CdBi2 (P-3m1)

This crystal was derived from HgBi2 (P-3m1; itself a constructed crystal) by replacing Hg by Cd.

We optimised the atoms and lattice with plane-wave PBEsol in VASP, keeping the symmetry. For comparison we relaxed it with the hybrid HSE06 (VASP) and r2SCAN (VASP).

Computing times, on virtual CPUs of a shared Intel Xeon server
Method | k-points | One run
PBEsol (VASP) | 9×9×7 | 65 s on 1 CPU
r2SCAN (VASP) | 9×9×7 | 1.8 min on 1 CPU
mBEEF (VASP) | 9×9×7 | 2.6 min on 2 CPUs
HSE06 (VASP) | 8×8×6 | 7.7 min on 16 CPUs
One run is the wall time to compute the 3-atom cell from scratch, at fixed geometry with those k-points, plus any analysis of its bands, orbitals and charges, which differs between methods. HSE06 (VASP) takes its exact exchange from every second k-point along each axis.

A machine-learned potential finds that this structure, once disturbed, distorts and gains at least 22 meV per atom. PBEsol: This metal's shear constants change too much with the k-mesh or smearing to give. HSE06 tends to make a metal's bands too wide and its moments too large, so a GGA is often nearer to measurement. The density of states is a broadened average over interpolated bands, and can be 20% or more from the value at the Fermi level itself.

The crystal is trigonal (P-3m1). Its primitive cell in POSCAR format:
CdBi2
1.0
4.4154 0 0
-2.2077 3.8238 0
0 0 5.3357
Cd Bi
1 2
Direct
0 0 0
0.3333 0.6667 0.3214
0.6667 0.3333 0.6786

Property | Method and value
Formation energy (eV/atom) | PBEsol gives 0.089, HSE06 gives 0.091, r2SCAN gives 0.096
Volume per atom (Å³) | PBEsol gives 30.03, HSE06 gives 31.33, r2SCAN gives 31.37
Bulk modulus (GPa) | PBEsol gives 44, r2SCAN gives 37
Density of states at E_F (states/eV per atom) | PBEsol gives 0.47, HSE06 gives 0.33, r2SCAN gives 0.45
Highest phonon at Γ (cm⁻¹) | PBEsol gives 98, r2SCAN gives 91

It has no band gap in PBEsol, and the states at the Fermi level are mainly Bi p. It has none in HSE06 either. Local-orbital vdW-DF2 in the program SIESTA disagrees on the volume per atom, giving 37.31 Å³. BEEF-vdW in the program VASP has no result, as it relaxes the parent to another structure. The machine-learned potential MACE-MPA-0 has no result, as it relaxes the parent to another structure.

In PBEsol it is unstable against its elements.